Relaxed structures: Pnma GdGaO3(001) on Fd-3m Si(100)

2 cells of GdGaO3(001) on 6 of Si(100), with [010] along [011]; the film is strained by +4.2% and +1.4% in the plane and −2.2% along its normal. The learned potential PET-MAD placed the film on the substrate, for up to three pairs of terminations. DFT then relaxed up to 6 Å on each side of the interface, with the rest of the substrate held and the rest of the film rigid, and the same atoms of each slab alone.

The interface (28 Ga, 28 Gd, 12 H, 84 O and 102 Si atoms), relaxed in r2SCAN+rVV10:
254
Lattice="7.6806 0 0 0 11.5209 0 0 0 56" pbc="T T F"
H 1.923 1.66 7.151
H 5.763 1.66 7.151
H 1.923 5.5 7.151
H 5.763 5.5 7.151
H 1.923 9.34 7.151
H 5.763 9.34 7.151
H 1.915 3.691 8.3
H 5.755 3.691 8.3
H 1.915 7.531 8.3
H 5.755 7.531 8.3
H 1.915 11.371 8.3
H 5.755 11.371 8.3
Si 1.92 2.223 8.524
Si 5.76 2.223 8.524
Si 1.92 6.063 8.524
Si 5.76 6.063 8.524
Si 1.92 9.904 8.524
Si 5.76 9.904 8.524
Si 3.839 1.896 9.816
Si 7.679 1.896 9.816
Si 3.839 5.736 9.816
Si 7.679 5.736 9.816
Si 3.839 9.576 9.816
Si 7.679 9.576 9.816
Si 0 3.818 11.172
Si 3.841 3.818 11.172
Si 0 7.658 11.172
Si 3.841 7.658 11.172
Si 0 11.498 11.172
Si 3.841 11.498 11.172
Si 1.92 0.002 12.528
Si 5.76 0.002 12.528
Si 1.92 3.842 12.528
Si 5.76 3.842 12.528
Si 1.92 7.683 12.528
Si 5.76 7.683 12.528
Si 1.92 1.92 13.883
Si 5.76 1.92 13.883
Si 1.92 5.76 13.883
Si 5.76 5.76 13.883
Si 1.92 9.601 13.883
Si 5.76 9.601 13.883
Si 0 1.92 15.24
Si 3.84 1.92 15.24
Si 0 5.76 15.24
Si 3.84 5.76 15.24
Si 0 9.601 15.24
Si 3.84 9.601 15.24
Si 0 0 16.598
Si 3.84 0 16.598
Si 0 3.84 16.598
Si 3.84 3.84 16.598
Si 0 7.681 16.598
Si 3.84 7.681 16.598
Si 1.92 0 17.956
Si 5.76 0 17.956
Si 1.92 3.84 17.956
Si 5.76 3.84 17.956
Si 1.92 7.681 17.956
Si 5.76 7.681 17.956
Si 1.92 1.92 19.314
Si 5.76 1.92 19.314
Si 1.92 5.76 19.314
Si 5.76 5.76 19.314
Si 1.92 9.601 19.314
Si 5.76 9.601 19.314
Si 0 1.92 20.671
Si 3.84 1.92 20.671
Si 0 5.76 20.671
Si 3.84 5.76 20.671
Si 0 9.601 20.671
Si 3.84 9.601 20.671
Si 0 0 22.029
Si 3.84 0 22.029
Si 0 3.84 22.029
Si 3.84 3.84 22.029
Si 0 7.681 22.029
Si 3.84 7.681 22.029
Si 1.92 0 23.387
Si 5.76 0 23.387
Si 1.92 3.84 23.387
Si 5.76 3.84 23.387
Si 1.92 7.681 23.387
Si 5.76 7.681 23.387
Si 1.92 1.92 24.745
Si 5.76 1.92 24.745
Si 1.92 5.76 24.745
Si 5.76 5.76 24.745
Si 1.92 9.601 24.745
Si 5.76 9.601 24.745
Si 3.84 1.883 26.14
Si 0 1.961 26.134
Si 0 5.695 26.074
Si 0 9.539 26.064
Si 3.84 9.682 26.061
Si 3.84 5.737 26.167
Si 7.679 7.596 27.388
Si 3.839 7.797 27.367
Si 0 11.469 27.351
Si 3.838 3.759 27.56
Si 7.679 3.878 27.575
Si 3.839 11.489 27.568
Si 1.926 7.725 28.714
Si 5.752 7.725 28.714
Si 1.82 11.421 28.829
Si 5.859 11.422 28.828
Si 1.922 3.829 28.983
Si 5.754 3.829 28.982
Si 1.204 1.814 30.017
Si 6.473 1.815 30.017
Si 2.569 5.891 29.994
Si 5.108 5.891 29.993
Si 1.227 9.499 30.125
Si 6.45 9.499 30.125
O 1.87 6.229 31.468
O 5.806 6.231 31.468
O 1.657 1.459 31.627
O 6.019 1.459 31.626
O 3.837 3.125 32.224
O 3.838 8.73 32.357
Ga 1.96 9.108 32.477
Ga 5.715 9.109 32.476
Ga 1.945 3.235 32.624
Ga 5.73 3.236 32.623
Gd 7.677 5.714 32.603
Gd 7.677 11.475 32.555
Gd 3.839 0.877 32.718
Gd 3.839 6.455 32.779
O 7.678 3.498 33.081
O 7.677 9.246 33.145
O 2.282 10.808 33.491
O 5.393 10.809 33.492
O 2.318 4.924 33.719
O 5.357 4.926 33.72
O 2.19 7.815 34.103
O 5.485 7.814 34.105
O 2.315 2.045 34.201
O 5.362 2.045 34.202
O 7.679 0.534 34.663
O 7.679 6.227 34.746
Gd 3.839 9.33 34.964
Gd 3.838 3.64 35.054
Ga 1.931 0.319 35.183
Ga 5.743 0.318 35.191
Ga 1.919 6.098 35.212
Ga 5.755 6.094 35.22
Gd 7.675 2.791 35.312
Gd 7.675 8.531 35.257
O 3.835 0.073 35.648
O 3.835 5.953 35.681
O 1.523 10.083 36.145
O 6.152 10.088 36.142
O 1.516 4.31 36.211
O 6.16 4.316 36.21
O 1.516 1.431 36.758
O 6.164 1.431 36.761
O 1.524 7.212 36.767
O 6.154 7.21 36.77
O 3.848 3.002 37.222
O 3.848 8.762 37.222
Gd 0.002 5.651 37.636
Gd 0.002 11.411 37.636
Ga 1.913 3.203 37.751
Ga 5.754 3.203 37.75
Ga 1.913 8.963 37.751
Ga 5.754 8.964 37.75
Gd 3.825 0.756 37.867
Gd 3.825 6.516 37.867
O 7.661 3.403 38.279
O 7.661 9.164 38.279
O 2.313 4.95 38.768
O 5.313 4.997 38.759
O 2.313 10.71 38.768
O 5.313 10.757 38.759
O 2.314 2.069 39.32
O 5.316 2.118 39.33
O 2.314 7.83 39.32
O 5.316 7.879 39.33
O 7.66 0.52 39.808
O 7.66 6.28 39.808
Gd 3.827 3.638 40.222
Gd 3.827 9.398 40.222
Ga 1.913 0.322 40.337
Ga 5.753 0.325 40.337
Ga 1.913 6.083 40.337
Ga 5.753 6.086 40.337
Gd 0.002 2.771 40.451
Gd 0.002 8.531 40.451
O 3.848 0.123 40.866
O 3.848 5.884 40.866
O 6.191 4.288 41.343
O 6.191 10.048 41.343
O 1.513 4.339 41.353
O 1.513 10.099 41.353
O 6.193 1.409 41.916
O 1.511 1.458 41.906
O 1.511 7.219 41.906
O 6.193 7.17 41.916
O 3.848 3.002 42.393
O 3.848 8.762 42.393
Gd 0.002 5.651 42.807
Gd 0.002 11.411 42.807
Ga 1.913 3.203 42.922
Ga 5.754 3.203 42.922
Ga 1.913 8.963 42.922
Ga 5.754 8.964 42.922
Gd 3.825 0.756 43.038
Gd 3.825 6.516 43.038
O 7.661 3.403 43.451
O 7.661 9.164 43.451
O 2.313 4.95 43.939
O 5.313 4.997 43.93
O 2.313 10.71 43.939
O 5.313 10.757 43.93
O 2.358 2.059 44.486
O 5.301 2.075 44.49
O 2.358 7.82 44.486
O 5.301 7.835 44.49
O 7.667 0.552 44.973
O 7.667 6.312 44.973
Gd 3.827 3.631 45.347
Gd 3.827 9.391 45.347
Ga 1.898 0.339 45.505
Ga 5.745 0.346 45.5
Ga 1.898 6.1 45.505
Ga 5.745 6.106 45.5
Gd 7.657 2.761 45.684
Gd 7.657 8.521 45.684
O 3.817 0.077 46.045
O 3.817 5.837 46.045
O 1.535 4.311 46.342
O 6.09 4.304 46.33
O 1.535 10.072 46.342
O 6.09 10.065 46.33
O 1.514 1.474 47.12
O 6.129 1.464 47.111
O 1.514 7.234 47.12
O 6.129 7.224 47.111
O 3.825 2.847 47.793
O 3.825 8.607 47.793
Ga 1.904 3.388 47.985
Ga 5.735 3.394 47.987
Gd 7.664 5.641 48.004
Ga 1.904 9.148 47.985
Ga 5.735 9.155 47.987
Gd 7.664 11.401 48.004
Gd 3.821 0.503 48.162
Gd 3.821 6.263 48.162
O 7.656 3.369 48.342
O 7.656 9.129 48.342
O 2.099 5.065 48.856
O 5.545 5.073 48.856
O 2.099 10.826 48.856
O 5.545 10.833 48.856

The strained slab of Pnma GdGaO3(001) alone (28 Ga, 28 Gd and 84 O atoms), relaxed in r2SCAN+rVV10:
140
Lattice="7.6806 0 0 0 11.5209 0 0 0 30.24" pbc="T T F"
O 1.718 1.307 6.587
O 5.947 1.307 6.585
O 1.725 7.066 6.585
O 5.952 7.069 6.586
O 3.835 2.988 7.157
O 3.837 8.749 7.157
Gd 7.672 0.072 7.294
Gd 7.678 5.833 7.294
Gd 3.835 0.698 7.463
Ga 1.905 2.96 7.478
Ga 5.765 2.96 7.479
Gd 3.839 6.459 7.462
Ga 1.906 8.719 7.479
Ga 5.766 8.722 7.478
O 7.675 3.475 7.684
O 7.678 9.235 7.684
O 2.268 4.865 8.332
O 5.403 4.863 8.334
O 2.269 10.624 8.335
O 5.404 10.625 8.332
O 2.248 2.027 9.127
O 5.427 2.029 9.129
O 2.245 7.79 9.128
O 5.424 7.787 9.128
O 7.676 0.489 9.453
O 7.678 6.25 9.453
Gd 3.834 3.589 9.787
Gd 3.839 9.349 9.787
Ga 1.912 0.256 9.971
Ga 5.759 0.255 9.979
Ga 1.913 6.016 9.971
Ga 5.759 6.016 9.979
Gd 7.672 2.732 10.117
Gd 7.676 8.492 10.116
O 3.835 0.07 10.44
O 3.834 5.83 10.44
O 1.505 4.293 10.968
O 6.173 4.3 10.969
O 1.501 10.056 10.971
O 6.169 10.059 10.966
O 1.495 1.391 11.575
O 6.181 1.391 11.578
O 1.496 7.151 11.576
O 6.182 7.151 11.577
O 3.846 2.959 12.016
O 3.846 8.72 12.016
Gd 0 5.608 12.429
Gd 0 11.369 12.429
Ga 1.912 3.16 12.545
Ga 5.753 3.161 12.544
Ga 1.912 8.921 12.545
Ga 5.753 8.921 12.544
Gd 3.823 0.714 12.661
Gd 3.823 6.474 12.661
O 7.659 3.361 13.073
O 7.659 9.121 13.073
O 2.312 4.907 13.562
O 5.312 4.955 13.552
O 2.312 10.668 13.562
O 5.312 10.715 13.552
O 2.312 2.027 14.113
O 5.315 2.076 14.124
O 2.312 7.787 14.113
O 5.315 7.836 14.124
O 7.659 0.477 14.602
O 7.659 6.238 14.602
Gd 3.825 3.595 15.016
Gd 3.825 9.355 15.016
Ga 1.911 0.28 15.131
Ga 5.751 0.283 15.131
Ga 1.911 6.04 15.131
Ga 5.751 6.043 15.131
Gd 0.001 2.728 15.245
Gd 0.001 8.489 15.245
O 3.846 0.081 15.66
O 3.846 5.841 15.66
O 6.19 4.245 16.137
O 1.511 4.296 16.147
O 6.19 10.006 16.137
O 1.511 10.057 16.147
O 1.51 1.416 16.699
O 6.191 1.367 16.709
O 6.191 7.127 16.709
O 1.51 7.177 16.699
O 3.846 2.959 17.187
O 3.846 8.72 17.187
Gd 0 5.608 17.6
Gd 0 11.369 17.6
Ga 1.912 3.16 17.716
Ga 5.753 3.161 17.715
Ga 1.912 8.921 17.716
Ga 5.753 8.921 17.715
Gd 3.823 0.714 17.832
Gd 3.823 6.474 17.832
O 7.659 3.361 18.244
O 7.659 9.121 18.244
O 2.312 4.907 18.733
O 5.312 4.955 18.724
O 2.312 10.668 18.733
O 5.312 10.715 18.724
O 2.357 2.017 19.28
O 5.3 2.033 19.284
O 2.357 7.777 19.28
O 5.3 7.793 19.284
O 7.665 0.509 19.767
O 7.665 6.27 19.767
Gd 3.826 3.588 20.141
Gd 3.826 9.349 20.141
Ga 1.897 0.297 20.298
Ga 5.744 0.303 20.293
Ga 1.897 6.057 20.298
Ga 5.744 6.064 20.293
Gd 7.655 2.719 20.478
Gd 7.655 8.479 20.478
O 3.815 0.034 20.839
O 3.815 5.795 20.839
O 1.534 4.269 21.135
O 6.089 4.262 21.124
O 1.534 10.029 21.135
O 6.089 10.023 21.124
O 1.512 1.431 21.913
O 6.128 1.422 21.905
O 1.512 7.192 21.913
O 6.128 7.182 21.905
O 3.823 2.804 22.587
O 3.823 8.565 22.587
Ga 1.903 3.345 22.779
Ga 5.734 3.352 22.781
Gd 7.662 5.598 22.798
Ga 1.903 9.106 22.779
Ga 5.734 9.112 22.781
Gd 7.662 11.359 22.798
Gd 3.82 0.461 22.956
Gd 3.82 6.221 22.956
O 7.654 3.327 23.136
O 7.654 9.087 23.136
O 2.097 5.023 23.649
O 5.543 5.03 23.649
O 2.097 10.784 23.649
O 5.543 10.791 23.649
